Relaxed structures from a DFT study of the Σ3 (112) twin boundary in B20 CoSi

They can include metastable forms and reference structures, such as a clean host or a free molecule. Learned potentials proposed many of the starting structures, and made any amorphous part.

One form of the boundary (56 Co and 56 Si atoms), relaxed in r2SCAN:
112
Lattice="6.1976 0 0 0 7.5905 0 0 0 25.4152" pbc="T T T"
Co 2.931 0.892 0.008
Si 2.926 3.182 0.008
Co 4.481 4.898 0.164
Co 5.382 7.428 0.38
Si 0.802 1.602 0.569
Co 2.02 4.899 1.268
Si 3.51 6.665 1.464
Si 4.481 1.596 1.568
Co 6.026 3.419 1.797
Si 6.031 5.724 1.802
Co 1.369 7.428 1.952
Co 2.277 2.37 2.186
Si 3.905 4.146 2.33
Co 5.131 7.42 3.095
Si 0.409 1.598 3.254
Si 1.365 4.159 3.357
Si 2.926 0.634 3.588
Co 2.926 5.946 3.557
Co 4.463 2.363 3.718
Co 5.413 4.931 3.968
Si 0.789 6.662 4.236
Co 2.031 2.366 4.906
Si 3.507 4.142 4.865
Si 4.587 6.722 5.315
Co 6.007 0.955 5.38
Si 6.005 3.195 5.36
Co 1.445 4.832 5.568
Co 2.361 7.328 5.713
Si 3.857 1.479 5.875
Co 4.038 5.172 6.84
Si 1.346 1.153 7.048
Si 2.577 3.414 7.059
Co 0.08 6.676 7.195
Si 0.137 4.428 7.427
Co 4.902 2.664 7.467
Co 3.92 0.13 7.762
Si 2.227 6.082 7.801
Co 1.072 2.706 8.671
Si 5.77 0.898 8.795
Si 4.811 5.964 8.897
Si 3.274 1.85 9.133
Co 3.272 4.137 9.141
Co 1.707 0.184 9.277
Co 0.826 5.255 9.489
Si 5.391 3.449 9.716
Co 4.166 0.147 10.41
Si 2.689 5.993 10.572
Si 1.731 3.477 10.726
Co 0.173 1.634 10.926
Si 0.168 6.937 10.92
Co 4.818 5.217 11.074
Co 3.914 2.687 11.305
Si 2.297 0.931 11.482
Co 1.071 5.226 12.187
Si 5.787 3.455 12.384
Si 4.819 0.921 12.493
Si 3.272 4.409 12.715
Co 3.267 6.699 12.716
Co 1.717 2.693 12.871
Co 0.816 0.162 13.087
Si 5.396 5.988 13.277
Co 4.178 2.691 13.975
Si 2.687 0.925 14.172
Si 1.716 5.994 14.275
Si 0.167 1.866 14.51
Co 0.172 4.172 14.505
Co 4.829 0.162 14.66
Co 3.921 5.221 14.894
Si 2.292 3.444 15.038
Co 1.066 0.171 15.803
Si 5.789 5.992 15.962
Si 4.832 3.432 16.065
Co 3.272 1.645 16.265
Si 3.272 6.956 16.296
Co 1.735 5.227 16.425
Co 0.785 2.66 16.676
Si 5.408 0.928 16.944
Si 2.691 3.448 17.573
Co 4.166 5.225 17.614
Si 1.611 0.869 18.023
Si 0.192 4.396 18.067
Co 0.19 6.636 18.088
Co 4.752 2.758 18.276
Co 3.837 0.263 18.421
Si 2.341 6.112 18.583
Co 2.159 2.418 19.548
Si 3.621 4.177 19.767
Si 4.852 6.438 19.756
Co 6.118 0.915 19.903
Si 6.061 3.162 20.135
Co 1.296 4.926 20.175
Si 3.97 1.508 20.509
Co 2.278 7.461 20.469
Co 5.126 4.884 21.379
Si 0.428 6.692 21.503
Si 1.387 1.626 21.604
Co 2.926 3.453 21.849
Si 2.923 5.74 21.841
Co 4.491 7.407 21.984
Co 5.372 2.336 22.197
Si 0.807 4.142 22.423
Co 2.031 7.443 23.118
Si 3.509 1.597 23.28
Si 4.467 4.113 23.434
Si 6.03 0.654 23.628
Co 6.025 5.956 23.633
Co 1.379 2.374 23.782
Co 2.284 4.903 24.012
Si 3.901 6.659 24.19
Co 5.126 2.364 24.895
Si 0.411 4.135 25.091
Si 1.378 6.669 25.201

One form of the boundary (56 Co and 56 Si atoms), relaxed in r2SCAN:
112
Lattice="6.1976 0 0 0 7.5905 0 0 0 25.404" pbc="T T T"
Si 1.176 5.539 0.009
Co 2.725 7.365 0.246
Si 2.73 2.079 0.252
Co 4.279 3.785 0.389
Co 5.181 6.306 0.608
Si 0.596 0.489 0.812
Co 1.829 3.778 1.529
Si 3.304 5.542 1.687
Si 4.269 0.499 1.809
Co 5.822 2.318 2.044
Si 5.836 4.591 2.029
Co 1.176 6.303 2.164
Co 2.074 1.262 2.413
Si 3.701 3.026 2.615
Co 4.929 6.314 3.229
Si 0.196 0.51 3.46
Si 1.171 3.015 3.657
Co 2.723 4.831 3.83
Si 2.698 7.139 3.793
Co 4.263 1.273 3.984
Co 5.219 3.748 4.253
Si 0.596 5.503 4.379
Co 1.777 1.295 5.126
Si 4.325 5.526 5.276
Si 3.372 3.029 5.36
Co 5.828 7.341 5.463
Co 1.231 3.723 5.912
Si 3.673 0.422 5.995
Si 5.782 1.991 5.966
Co 2.037 6.32 5.97
Si 1.94 1.941 7.332
Co 4.948 3.71 7.279
Si 2.836 4.604 7.304
Si 0.302 5.489 7.341
Co 4.328 6.323 7.284
Co 0.401 0.206 7.629
Co 4.176 1.281 7.977
Si 2.461 7.075 8.215
Co 1.223 3.817 8.746
Si 6.008 2.061 8.971
Si 5.073 7.119 9.224
Si 3.485 2.984 9.291
Co 3.471 5.237 9.419
Co 1.93 1.279 9.533
Co 1.015 6.325 9.786
Si 5.607 4.588 9.899
Co 4.375 1.289 10.629
Si 2.892 7.1 10.848
Si 1.903 4.549 10.924
Co 0.368 2.761 11.122
Si 0.378 0.465 11.173
Co 5.019 6.333 11.342
Co 4.122 3.804 11.513
Si 2.502 2.049 11.709
Co 1.272 6.332 12.441
Si 5.985 4.567 12.612
Si 5.022 2.051 12.711
Co 3.473 0.225 12.948
Si 3.467 5.512 12.954
Co 1.918 3.806 13.091
Co 1.017 1.284 13.31
Si 5.602 7.102 13.514
Co 4.369 3.812 14.231
Si 2.894 2.048 14.389
Si 1.929 7.092 14.511
Si 0.361 3 14.731
Co 0.375 5.272 14.746
Co 5.021 1.287 14.866
Co 4.124 6.329 15.115
Si 2.497 4.564 15.317
Co 1.269 1.276 15.931
Si 6.001 7.08 16.162
Si 5.027 4.576 16.359
Si 3.499 0.451 16.495
Co 3.474 2.759 16.532
Co 1.934 6.318 16.686
Co 0.978 3.843 16.955
Si 5.602 2.088 17.081
Co 4.421 6.295 17.828
Si 1.872 2.064 17.978
Si 2.825 4.562 18.062
Co 0.37 0.249 18.165
Co 4.967 3.867 18.614
Co 4.161 1.27 18.672
Si 0.415 5.599 18.668
Si 2.524 7.169 18.697
Co 1.87 1.267 19.986
Si 5.895 2.101 20.043
Si 3.361 2.987 20.006
Co 1.249 3.88 19.981
Si 4.257 5.65 20.034
Co 5.797 7.384 20.331
Co 2.021 6.309 20.679
Si 3.736 0.515 20.917
Co 4.975 3.774 21.448
Si 0.19 5.529 21.673
Si 1.125 0.471 21.926
Si 2.713 4.606 21.993
Co 2.727 2.353 22.121
Co 4.268 6.312 22.235
Co 5.182 1.266 22.488
Si 0.591 3.003 22.601
Co 1.823 6.302 23.331
Si 3.306 0.491 23.55
Si 4.295 3.042 23.626
Co 5.83 4.829 23.824
Si 5.819 7.125 23.875
Co 1.178 1.258 24.044
Co 2.075 3.786 24.215
Si 3.696 5.542 24.411
Co 4.926 1.258 25.143
Si 0.213 3.023 25.314

One form of the boundary (56 Co and 56 Si atoms), relaxed in r2SCAN:
112
Lattice="6.1976 0 0 0 7.5905 0 0 0 25.329" pbc="T T T"
Co 1.89 5.889 0.122
Co 2.78 0.823 0.35
Si 4.401 2.59 0.518
Co 5.63 5.891 1.237
Si 0.92 0.052 1.438
Si 1.896 2.587 1.509
Co 3.445 4.427 1.744
Si 3.421 6.716 1.792
Co 4.969 0.814 1.894
Co 5.888 3.353 2.1
Si 1.313 5.149 2.313
Co 2.536 0.827 3.13
Si 4.016 2.564 3.21
Si 4.998 5.135 3.311
Si 0.315 1.612 3.451
Co 1.924 3.381 3.617
Co 0.352 6.916 3.572
Co 2.787 5.912 3.973
Si 4.385 0.034 4.168
Co 5.574 3.329 4.713
Si 0.947 5.134 5.007
Si 3.504 4.165 5.227
Si 1.289 2.483 5.527
Co 5.023 5.824 5.502
Co 5.947 0.774 5.583
Si 1.865 7.521 5.555
Co 3.46 1.834 5.673
Co 0.507 4.195 6.922
Co 2.746 5.689 6.92
Si 4.274 7.525 6.933
Si 5.309 2.43 6.952
Si 2.668 3.412 7.408
Co 1.243 1.655 7.543
Co 0.371 6.776 7.574
Si 4.885 5.112 7.8
Co 3.68 1.698 8.494
Si 2.199 7.501 8.672
Si 1.24 5.039 8.833
Si 5.853 0.863 9.036
Co 5.839 3.159 9.092
Co 4.293 6.79 9.181
Co 3.417 4.263 9.398
Si 1.798 2.454 9.653
Co 0.57 6.761 10.309
Si 5.285 5.006 10.501
Si 4.299 2.468 10.617
Co 2.768 0.649 10.842
Si 2.767 5.957 10.834
Co 1.221 4.237 10.987
Co 0.303 1.7 11.224
Si 4.897 7.532 11.404
Co 3.664 4.238 12.093
Si 2.181 2.463 12.298
Si 1.218 7.529 12.402
Si 5.857 3.416 12.627
Co 5.86 5.716 12.625
Co 4.307 1.702 12.787
Co 3.417 6.767 13.015
Si 1.797 5.001 13.183
Co 0.567 1.7 13.902
Si 5.278 7.538 14.102
Si 4.302 5.004 14.174
Co 2.753 3.164 14.409
Si 2.777 0.875 14.456
Co 1.229 6.777 14.559
Co 0.309 4.237 14.764
Si 4.885 2.442 14.978
Co 3.661 6.763 15.794
Si 2.182 5.027 15.874
Si 1.199 2.455 15.975
Si 5.883 5.978 16.115
Co 5.845 0.675 16.236
Co 4.273 4.209 16.281
Co 3.411 1.678 16.637
Si 1.813 7.556 16.833
Co 0.623 4.261 17.378
Si 5.251 2.456 17.672
Si 2.694 3.425 17.891
Si 4.333 0.069 18.22
Co 1.175 1.766 18.167
Si 4.909 5.107 18.192
Co 0.251 6.816 18.247
Co 2.738 5.757 18.337
Si 1.923 0.066 19.597
Co 3.452 1.902 19.584
Co 5.691 3.395 19.586
Si 0.889 5.161 19.616
Si 3.529 4.179 20.072
Co 5.827 0.815 20.238
Co 4.954 5.936 20.207
Si 1.312 2.479 20.464
Co 2.517 5.892 21.159
Si 3.999 0.089 21.337
Si 4.958 2.552 21.497
Si 0.345 6.728 21.7
Co 1.905 0.8 21.845
Co 0.359 4.432 21.757
Co 2.781 3.327 22.062
Si 4.4 5.137 22.318
Co 5.627 0.83 22.974
Si 0.913 2.584 23.166
Si 1.899 5.123 23.282
Si 3.43 1.634 23.499
Co 3.43 6.942 23.506
Co 4.977 3.354 23.652
Co 5.895 5.891 23.889
Si 1.301 0.058 24.069
Co 2.534 3.353 24.758
Si 4.017 5.127 24.963
Si 4.979 0.061 25.066
Co 0.337 1.875 25.289
Si 0.341 4.175 25.292

One form of the boundary (110 Co and 110 Si atoms), relaxed in r2SCAN:
220
Lattice="6.1976 7.5905 0 -6.1976 7.5905 0 0 0 25.216" pbc="T T T"
Co 2.803 8.543 -0.002
Si -3.395 10.822 0.008
Si 2.801 10.834 0.003
Co -1.843 4.959 0.176
Co -1.839 12.545 0.164
Co -0.946 7.485 0.374
Co 5.259 7.481 0.378
Si 0.679 1.653 0.566
Si 0.676 9.247 0.552
Co 1.898 4.953 1.272
Co 1.901 12.548 1.269
Si -2.807 6.717 1.466
Si 3.387 6.724 1.461
Si -1.839 9.239 1.554
Si 4.357 9.24 1.556
Co -0.302 3.486 1.805
Si -0.298 5.781 1.81
Co -0.288 11.075 1.794
Si -0.283 13.372 1.808
Co -4.938 7.48 1.945
Co 1.245 7.479 1.939
Co -4.046 10.009 2.183
Co 2.157 10.011 2.161
Si -2.412 11.792 2.322
Si -2.428 4.206 2.365
Co -1.18 7.464 3.093
Co 5.013 7.471 3.088
Si 0.284 1.643 3.243
Si 0.285 9.237 3.223
Si 1.227 4.207 3.338
Si 1.269 11.797 3.347
Co -3.352 6.01 3.588
Co 2.79 6.025 3.563
Si -3.381 8.273 3.582
Si 2.803 8.292 3.584
Co -1.853 2.408 3.682
Co -1.85 10.004 3.688
Co -0.988 4.96 4.039
Co -0.926 12.58 3.989
Si 0.68 14.305 4.234
Si 0.646 6.712 4.261
Si 3.374 4.222 4.832
Co 1.909 10.026 4.811
Co 1.941 2.422 4.888
Si -2.819 4.164 5.082
Co -0.33 0.947 5.346
Si -0.321 3.223 5.335
Si 4.361 6.769 5.277
Co -0.308 8.587 5.34
Si -0.306 10.879 5.338
Si -1.711 6.698 5.393
Co 1.303 4.882 5.492
Co 1.362 12.523 5.482
Co -3.933 7.386 5.711
Co 2.173 7.507 5.714
Si -2.425 9.094 5.84
Si 3.731 9.245 5.9
Co -1.717 12.574 6.71
Si 1.233 9.156 6.846
Si -4.997 8.877 6.925
Si 2.651 3.475 6.987
Co 0.164 6.609 7.127
Co 0.29 14.234 7.231
Co -1.06 2.481 7.41
Si 0.21 4.361 7.383
Co -1.189 10.136 7.42
Si 0.459 11.887 7.41
Co 4.089 7.585 7.523
Si -3.722 5.875 7.594
Si 2.386 6.025 7.579
Co -2.16 7.632 7.624
Co 1.21 2.688 8.63
Si -1.345 5.864 8.716
Si -0.306 8.379 8.708
Co 1.119 10.222 8.709
Si -0.314 0.791 8.76
Si -1.219 13.484 8.796
Si 3.367 9.419 8.868
Co -2.824 4.119 8.989
Si -2.804 9.381 9.019
Co -2.795 11.703 9.009
Co -4.337 7.703 9.134
Co 1.847 7.711 9.121
Co 0.983 5.218 9.378
Co 0.991 12.782 9.429
Si -0.727 3.377 9.587
Si -0.716 10.973 9.651
Co -1.923 7.68 10.296
Co 4.278 7.703 10.274
Si 2.822 5.963 10.447
Si -3.366 5.935 10.464
Si 1.863 3.441 10.64
Si 1.889 11.008 10.645
Co 0.295 1.567 10.838
Si 0.286 6.868 10.793
Si 0.299 14.468 10.823
Co 0.287 9.135 10.862
Co -1.25 5.16 10.951
Co -1.258 12.761 10.975
Co -2.172 10.226 11.218
Co 4.039 10.228 11.199
Si 2.419 8.474 11.349
Si -3.781 8.465 11.369
Co 1.196 5.174 12.079
Co 1.194 12.757 12.092
Si -0.289 3.401 12.276
Si -0.282 10.985 12.29
Si -1.265 8.453 12.394
Si 4.929 8.457 12.383
Si -2.801 4.347 12.611
Si 3.395 4.359 12.616
Co -2.803 6.638 12.606
Co 3.39 6.645 12.602
Co 1.839 2.636 12.772
Co 1.843 10.222 12.784
Co -5.259 7.7 12.986
Co 0.946 7.696 12.982
Si -0.676 5.934 13.16
Si -0.679 13.528 13.174
Co -1.901 2.633 13.877
Co -1.898 10.228 13.88
Si -3.387 8.457 14.069
Si 2.807 8.464 14.074
Si -4.357 5.941 14.164
Si 1.839 5.942 14.162
Si 0.283 1.809 14.416
Co 0.288 4.106 14.402
Si 0.298 9.4 14.418
Co 0.302 11.695 14.413
Co -1.245 7.702 14.547
Co 4.938 7.701 14.553
Co -2.157 5.171 14.769
Co 4.046 5.172 14.791
Si 2.412 3.389 14.93
Si 2.428 10.975 14.973
Co -5.013 7.71 15.696
Co 1.18 7.717 15.701
Si -0.285 5.944 15.831
Si -1.227 10.974 15.946
Si -0.284 13.538 15.851
Si -1.269 3.384 15.954
Si -2.803 6.889 16.192
Si 3.381 6.908 16.19
Co -2.79 9.156 16.171
Co 3.352 9.171 16.196
Co 1.85 5.177 16.296
Co 1.853 12.773 16.29
Co 0.926 2.601 16.597
Co 0.988 10.221 16.647
Si -0.68 0.876 16.842
Si -0.646 8.469 16.868
Co -1.909 5.155 17.419
Si -3.374 10.959 17.44
Co -1.941 12.76 17.496
Si 2.819 11.017 17.69
Si 0.306 4.302 17.946
Co 0.308 6.594 17.948
Si -4.361 8.412 17.885
Si 0.321 11.958 17.943
Si 1.711 8.483 18.001
Co 0.33 14.234 17.954
Co -1.362 2.658 18.09
Co -1.303 10.299 18.1
Co -2.173 7.674 18.322
Co 3.933 7.795 18.319
Si 2.425 6.087 18.448
Si -3.731 5.936 18.508
Co 1.717 2.607 19.318
Si -1.233 6.025 19.454
Si 4.997 6.304 19.533
Si -2.651 11.706 19.595
Co -0.164 8.572 19.735
Co -0.29 0.947 19.839
Si -0.459 3.294 20.018
Co 1.189 5.045 20.028
Si -0.21 10.82 19.991
Co 1.06 12.7 20.018
Co -4.089 7.597 20.131
Co 2.16 7.549 20.232
Si -2.386 9.156 20.187
Si 3.722 9.306 20.202
Co -1.21 12.493 21.238
Co -1.119 4.959 21.317
Si 0.306 6.802 21.316
Si 1.345 9.317 21.324
Si 1.219 1.697 21.404
Si 0.314 14.39 21.368
Si -3.367 5.762 21.476
Co 2.795 3.478 21.617
Si 2.804 5.8 21.627
Co 2.824 11.062 21.597
Co -1.847 7.47 21.729
Co 4.337 7.478 21.742
Co -0.991 2.399 22.037
Co -0.983 9.963 21.986
Si 0.727 11.804 22.195
Si 0.716 4.208 22.259
Co -4.278 7.478 22.882
Co 1.923 7.501 22.904
Si -2.822 9.218 23.055
Si 3.366 9.246 23.072
Si -1.863 11.74 23.248
Si -1.889 4.173 23.253
Si -0.299 0.713 23.431
Si -0.286 8.313 23.401
Co -0.295 13.614 23.446
Co -0.287 6.046 23.47
Co 1.258 2.42 23.583
Co 1.25 10.021 23.559
Co -4.039 4.953 23.807
Co 2.172 4.955 23.826
Si -2.419 6.707 23.957
Si 3.781 6.716 23.977
Co -1.194 2.424 24.7
Co -1.196 10.007 24.687
Si 0.282 4.196 24.898
Si 0.289 11.78 24.884
Si -4.929 6.724 24.991
Si 1.265 6.728 25.002
Co -3.39 8.536 25.21

The boundary's supercell (112 Co and 112 Si atoms), relaxed in r2SCAN:
224
Lattice="6.1976 7.5905 0 -6.1976 7.5905 0 0 0 25.404" pbc="T T T"
Si 1.177 5.539 0.008
Si 1.177 13.13 0.008
Co -3.473 7.365 0.246
Co 2.725 7.365 0.246
Si -3.467 9.669 0.251
Si 2.731 9.669 0.251
Co -1.918 3.784 0.388
Co -1.918 11.375 0.388
Co -1.016 6.306 0.607
Co -1.015 13.897 0.608
Si -5.601 8.079 0.812
Si 0.596 8.079 0.811
Co 1.83 3.778 1.528
Co 1.83 11.369 1.528
Si -2.893 5.543 1.686
Si 3.305 5.542 1.686
Si -1.928 8.089 1.808
Si 4.27 8.089 1.808
Co -0.374 2.318 2.044
Si -0.36 4.591 2.028
Co -0.375 9.908 2.043
Si -0.36 12.181 2.028
Co -5.021 6.303 2.164
Co 1.177 6.303 2.163
Co -4.123 8.852 2.413
Co 2.075 8.853 2.413
Si -2.496 10.617 2.614
Si 3.702 10.617 2.614
Co -1.268 6.314 3.229
Co 4.93 6.314 3.229
Si 0.197 0.51 3.459
Si 0.197 8.101 3.459
Si 1.172 3.015 3.656
Si 1.172 10.605 3.656
Co -3.474 4.831 3.829
Co 2.724 4.832 3.829
Si -3.498 7.139 3.793
Si 2.7 7.14 3.793
Co -1.934 8.863 3.984
Co 4.264 8.864 3.983
Co -0.977 3.748 4.252
Co -0.978 11.338 4.252
Si 0.597 5.503 4.378
Si 0.596 13.093 4.378
Co -4.419 8.887 5.125
Co 1.778 8.886 5.124
Si -1.872 5.527 5.275
Si 4.325 5.527 5.275
Si -2.824 10.62 5.36
Si 3.373 10.621 5.358
Co -0.369 7.341 5.462
Co 5.828 7.342 5.462
Co 1.231 3.724 5.912
Co 1.231 11.314 5.911
Si -0.415 1.992 5.967
Co -4.16 6.32 5.97
Co 2.038 6.321 5.97
Si -2.523 8.012 5.995
Si 3.674 8.013 5.995
Si -0.414 9.581 5.965
Co -1.249 3.71 7.282
Si -3.361 4.603 7.303
Si 2.836 4.604 7.303
Si 0.303 5.489 7.341
Co -1.869 6.323 7.283
Co 4.328 6.323 7.283
Si -4.258 9.531 7.332
Si 1.941 9.531 7.331
Co -1.25 11.3 7.279
Si 0.303 13.079 7.342
Co -5.798 7.798 7.629
Co 0.401 7.797 7.628
Co -2.023 8.871 7.978
Co 4.175 8.872 7.979
Si -3.737 7.075 8.214
Si 2.461 7.075 8.214
Co 1.223 3.816 8.746
Co 1.224 11.408 8.746
Si -0.19 2.061 8.971
Si -0.19 9.652 8.97
Si -1.125 7.12 9.224
Si 5.073 7.119 9.224
Si -2.713 10.575 9.291
Si 3.484 10.575 9.291
Co -2.727 5.237 9.418
Co 3.47 5.237 9.419
Co -4.269 8.869 9.533
Co 1.929 8.869 9.532
Co 1.015 6.325 9.785
Co 1.016 13.915 9.786
Si -0.591 4.588 9.898
Si -0.591 12.179 9.899
Co -1.824 8.88 10.629
Co 4.375 8.88 10.629
Si -3.306 7.1 10.848
Si 2.891 7.1 10.848
Si 1.902 4.549 10.923
Si 1.903 12.14 10.923
Co 0.367 2.761 11.121
Co 0.367 10.353 11.121
Si 0.378 0.466 11.173
Si 0.378 8.056 11.172
Co -1.179 6.333 11.341
Co 5.019 6.332 11.342
Co -2.076 3.804 11.512
Co -2.076 11.395 11.512
Si -3.696 9.64 11.709
Si 2.501 9.64 11.708
Co -4.927 6.333 12.441
Co 1.272 6.332 12.44
Si -0.214 4.568 12.611
Si -0.213 12.158 12.612
Si -1.177 2.051 12.71
Si -1.177 9.642 12.71
Co -2.725 7.816 12.948
Co 3.473 7.816 12.948
Si -2.731 5.512 12.953
Si 3.467 5.512 12.953
Co 1.918 3.806 13.09
Co 1.918 11.397 13.09
Co 1.015 1.284 13.31
Co 1.016 8.875 13.309
Si -0.596 7.102 13.513
Si 5.601 7.102 13.514
Co -1.83 3.812 14.23
Co -1.83 11.403 14.23
Si -3.305 9.639 14.388
Si 2.893 9.638 14.388
Si -4.27 7.092 14.51
Si 1.928 7.092 14.51
Si 0.36 3 14.73
Co 0.375 5.273 14.745
Si 0.36 10.59 14.73
Co 0.374 12.863 14.746
Co -1.177 8.878 14.865
Co 5.021 8.878 14.866
Co -2.075 6.328 15.115
Co 4.123 6.329 15.115
Si -3.702 4.564 15.316
Si 2.496 4.564 15.316
Co -4.93 8.867 15.931
Co 1.268 8.867 15.931
Si -0.197 7.08 16.161
Si -0.197 14.671 16.161
Si -1.172 4.576 16.358
Si -1.172 12.166 16.358
Si -2.7 8.041 16.495
Si 3.498 8.042 16.495
Co -2.724 10.349 16.531
Co 3.474 10.35 16.531
Co -4.264 6.317 16.685
Co 1.934 6.318 16.686
Co 0.978 3.843 16.954
Co 0.977 11.433 16.954
Si -0.596 2.088 17.08
Si -0.597 9.678 17.08
Co -1.778 6.295 17.826
Co 4.419 6.294 17.827
Si -4.325 9.654 17.977
Si 1.872 9.654 17.977
Si -3.373 4.56 18.06
Si 2.824 4.561 18.062
Co -5.828 7.839 18.164
Co 0.369 7.84 18.164
Co -1.231 3.867 18.613
Co -1.231 11.457 18.614
Si 0.414 5.6 18.667
Si -3.674 7.168 18.697
Si 2.523 7.169 18.697
Co -2.038 8.86 18.672
Co 4.16 8.861 18.672
Si 0.415 13.189 18.669
Si -0.303 2.102 20.044
Co 1.25 3.881 19.981
Si -1.941 5.65 20.033
Si 4.258 5.65 20.034
Co -4.328 8.858 19.985
Co 1.869 8.858 19.985
Si -0.303 9.692 20.043
Si -2.836 10.577 20.005
Si 3.361 10.578 20.005
Co 1.249 11.471 19.984
Co -0.401 7.384 20.33
Co 5.798 7.383 20.331
Co -4.175 6.309 20.681
Co 2.023 6.31 20.68
Si -2.461 8.106 20.916
Si 3.737 8.106 20.916
Co -1.224 3.773 21.448
Co -1.223 11.365 21.448
Si 0.19 5.529 21.672
Si 0.19 13.12 21.673
Si -5.073 8.062 21.926
Si 1.125 8.061 21.926
Si -3.484 4.606 21.993
Si 2.713 4.606 21.993
Co -3.47 9.944 22.121
Co 2.727 9.944 22.12
Co -1.929 6.312 22.234
Co 4.269 6.312 22.235
Co -1.016 1.266 22.488
Co -1.015 8.856 22.487
Si 0.591 3.002 22.601
Si 0.591 10.593 22.6
Co -4.375 6.301 23.331
Co 1.824 6.301 23.331
Si -2.891 8.081 23.55
Si 3.306 8.081 23.55
Si -1.903 3.041 23.625
Si -1.902 10.632 23.625
Co -0.367 4.828 23.823
Co -0.367 12.42 23.823
Si -0.378 7.125 23.874
Si -0.378 14.715 23.875
Co -5.019 8.849 24.044
Co 1.179 8.848 24.043
Co 2.076 3.786 24.214
Co 2.076 11.377 24.214
Si -2.501 5.541 24.41
Si 3.696 5.541 24.411
Co -1.272 8.849 25.142
Co 4.927 8.848 25.143
Si 0.213 3.023 25.314
Si 0.214 10.613 25.313

The cleaved cell (56 Co and 56 Si atoms, net moment 8.7 μB), relaxed in r2SCAN:
112
Lattice="6.1976 0 0 0 7.5905 0 0 0 38.404" pbc="T T F"
Co 4.383 6.302 7.021
Si 1.978 2.006 7.115
Si 2.91 4.54 7.079
Si 0.336 5.537 7.351
Co 0.362 0.197 7.498
Co 4.993 3.813 7.623
Co 4.132 1.235 7.813
Si 2.474 7.097 7.837
Co 1.286 3.882 8.611
Si 6.024 2.073 8.746
Si 5.018 7.097 9.013
Si 3.455 2.963 9.142
Co 3.456 5.242 9.249
Co 1.932 1.254 9.349
Co 1.05 6.343 9.583
Si 5.597 4.562 9.754
Co 4.343 1.278 10.47
Si 2.902 7.091 10.65
Si 1.906 4.554 10.769
Si 0.366 0.459 10.981
Co 0.362 2.745 10.953
Co 5.027 6.325 11.154
Co 4.118 3.8 11.373
Si 2.489 2.04 11.549
Co 1.264 6.328 12.26
Si 5.982 4.56 12.447
Si 5.019 2.039 12.542
Co 3.47 0.208 12.776
Si 3.463 5.506 12.782
Co 1.911 3.797 12.93
Co 1.014 1.274 13.152
Si 5.597 7.095 13.337
Co 4.362 3.804 14.071
Si 2.892 2.037 14.223
Si 1.921 7.082 14.334
Si 0.356 2.991 14.563
Co 0.369 5.267 14.577
Co 5.018 1.279 14.697
Co 4.11 6.323 14.948
Si 2.489 4.561 15.149
Co 1.259 1.26 15.778
Si 5.989 7.069 15.982
Si 5.022 4.572 16.192
Si 3.503 0.452 16.335
Co 3.468 2.758 16.367
Co 1.925 6.335 16.518
Co 0.977 3.844 16.785
Si 5.595 2.09 16.914
Co 4.417 6.293 17.662
Si 1.872 2.07 17.817
Si 2.824 4.558 17.897
Co 0.363 0.233 17.988
Co 4.165 1.271 18.515
Co 4.966 3.864 18.451
Si 0.413 5.59 18.508
Si 2.529 7.163 18.539
Co 1.866 1.263 19.821
Si 3.362 2.987 19.848
Co 1.251 3.877 19.82
Si 5.889 2.105 19.899
Si 4.26 5.648 19.872
Co 5.81 7.388 20.172
Co 2.022 6.311 20.527
Si 3.739 0.52 20.755
Co 4.976 3.776 21.294
Si 0.192 5.527 21.518
Si 1.131 0.476 21.772
Si 2.716 4.608 21.837
Co 2.726 2.354 21.963
Co 4.27 6.314 22.072
Co 5.183 1.267 22.331
Si 0.591 3.004 22.446
Co 1.825 6.304 23.18
Si 3.306 0.49 23.39
Si 4.295 3.045 23.47
Co 5.829 4.833 23.669
Si 5.821 7.125 23.714
Co 1.18 1.259 23.891
Co 2.078 3.789 24.056
Si 3.697 5.541 24.255
Co 4.931 1.259 24.977
Si 0.212 3.028 25.151
Si 1.17 5.546 25.265
Si 2.738 2.081 25.489
Co 2.723 7.365 25.498
Co 4.284 3.787 25.645
Co 5.176 6.308 25.864
Si 0.598 0.485 26.06
Co 1.823 3.787 26.75
Si 3.297 5.545 26.938
Si 4.285 0.493 27.032
Co 5.834 2.329 27.295
Si 5.828 4.605 27.303
Co 1.161 6.313 27.443
Co 2.091 1.264 27.666
Si 3.699 3.051 27.869
Co 4.927 6.303 28.553
Si 0.223 0.491 28.73
Si 1.181 3.026 28.822
Co 2.739 4.877 29.066
Si 2.723 7.139 29.058
Co 4.274 1.238 29.151
Co 5.089 3.8 29.59
Si 0.535 5.539 29.78
Co 1.853 1.225 30.377
Si 3.27 3.02 30.625
Si 4.265 5.648 30.702
Co 5.837 7.426 30.774
Si 5.902 2.064 30.884
Co 1.221 3.725 30.855
Co 2.14 6.373 31.122
Si 3.758 0.406 31.383
